Relaxed point defects in Ba13Nb14O42 (P-1)

Each is one defect in a periodic cell, named by the atoms that it adds and removes. Nearby atoms may have rearranged, and its site needn't be the most stable one. Unless it was free, the lattice is the bulk crystal's, which may come from another functional.

One O vacancy (Ba13Nb14O41), relaxed in r2SCAN:
68
Lattice="9.1353 -0.001 -0.0001 0.0024 10.0099 -0.0035 -5.4812 -6.6746 10.448" pbc="T T T"
Ba -0.002 -0.002 0.004
O 0.001 5.007 -0.001
O 2.732 0.837 0.375
O 2.741 5.836 0.383
Ba 5.485 1.662 0.749
Nb 0.912 6.676 0.746
O 5.482 6.674 0.739
O 8.228 2.501 1.121
O 8.218 7.514 1.109
Ba 1.828 3.316 1.545
O 1.82 8.343 1.495
Nb 6.391 8.351 1.486
O 4.566 -0.832 1.872
O 4.569 4.17 1.863
O 7.31 0.002 2.241
Ba 7.31 5.002 2.241
Nb 2.725 0.021 2.285
O 0.898 0.822 2.591
O 0.916 5.841 2.606
Nb -0.883 1.677 3.007
O 3.681 1.67 2.952
Ba 3.654 6.672 2.982
O 6.397 2.506 3.345
O 6.401 7.504 3.353
Ba 0.024 -1.635 3.749
Nb 4.544 3.317 3.733
O -0.026 3.364 3.708
O 2.751 -0.878 4.092
O 2.765 4.199 4.096
Ba 5.441 0.01 4.473
Nb 0.936 4.968 4.486
O 5.494 4.999 4.475
O -0.904 5.853 4.849
O -0.985 0.828 4.87
Nb -2.729 6.672 5.219
O 1.837 6.667 5.222
O 4.578 -2.524 5.586
O 4.645 2.486 5.614
O -1.828 -1.657 5.969
Nb 2.742 -1.649 5.957
Ba -1.78 3.331 5.955
O 0.92 -0.89 6.378
O 0.905 4.208 6.363
Nb -0.837 0.019 6.676
O 3.714 -0.028 6.735
Ba 3.637 4.972 6.686
O -2.738 -4.171 7.092
Nb 4.491 1.684 7.413
Ba 0.003 -3.339 7.46
O -0.056 1.667 7.49
O 2.755 -2.51 7.834
O 2.735 2.504 7.897
Ba -3.639 -1.657 8.204
O -3.653 3.325 8.197
Nb 0.914 3.326 8.173
O -0.926 -0.824 8.573
O -0.921 4.182 8.585
Ba 1.828 0.018 8.908
Nb -2.748 -5.015 8.962
O 1.825 -5.008 8.953
O -4.572 -4.191 9.33
O -4.558 0.83 9.317
O -1.832 -3.339 9.704
Nb 2.742 -3.343 9.696
Ba -1.848 1.666 9.693
O 0.914 -2.501 10.064
O 0.902 2.505 10.073
Nb -0.912 -1.669 10.444
